Relaxed crystal structures

Y6Se2S3 (C2/m), relaxed in r2SCAN:
{"group": "C2/m", "cell": {"a": 6.826, "b": 11.816, "c": 6.872, "beta": 109.56}, "sites": [["Y", "4i", 0.2607, 0, 0.2728], ["Y", "8j", 0.2484, 0.1642, 0.7363], ["Se", "4g", 0, 0.1649, 0], ["S", "2c", 0, 0, 0.5], ["S", "4h", 0, 0.328, 0.5]]}

Sc6Te3Se2 (C2/m), relaxed in r2SCAN:
{"group": "C2/m", "cell": {"a": 6.826, "b": 11.865, "c": 6.917, "beta": 109.32}, "sites": [["Sc", "4i", 0.2442, 0, 0.214], ["Sc", "8j", 0.2647, 0.1667, 0.7885], ["Se", "4g", 0, 0.1645, 0], ["Te", "2c", 0, 0, 0.5], ["Te", "4h", 0, 0.3315, 0.5]]}

Y6Te2S3 (C2/m), relaxed in r2SCAN:
{"group": "C2/m", "cell": {"a": 6.966, "b": 12.084, "c": 7.208, "beta": 109.28}, "sites": [["Y", "4i", 0.2742, 0, 0.2978], ["Y", "8j", 0.2459, 0.1606, 0.7164], ["Te", "4g", 0, 0.1637, 0], ["S", "2c", 0, 0, 0.5], ["S", "4h", 0, 0.324, 0.5]]}

Sc6Te2S3 (C2/m), relaxed in r2SCAN:
{"group": "C2/m", "cell": {"a": 6.547, "b": 11.401, "c": 6.853, "beta": 109.11}, "sites": [["Sc", "4i", 0.2746, 0, 0.3055], ["Sc", "8j", 0.2412, 0.1627, 0.7094], ["Te", "4g", 0, 0.1636, 0], ["S", "2c", 0, 0, 0.5], ["S", "4h", 0, 0.3266, 0.5]]}

Lu6Se2S3 (C2/m), relaxed in r2SCAN:
{"group": "C2/m", "cell": {"a": 6.645, "b": 11.486, "c": 6.674, "beta": 109.77}, "sites": [["Lu", "4i", 0.2676, 0, 0.2742], ["Lu", "8j", 0.2544, 0.1605, 0.7403], ["Se", "4g", 0, 0.1642, 0], ["S", "2c", 0, 0, 0.5], ["S", "4h", 0, 0.3234, 0.5]]}
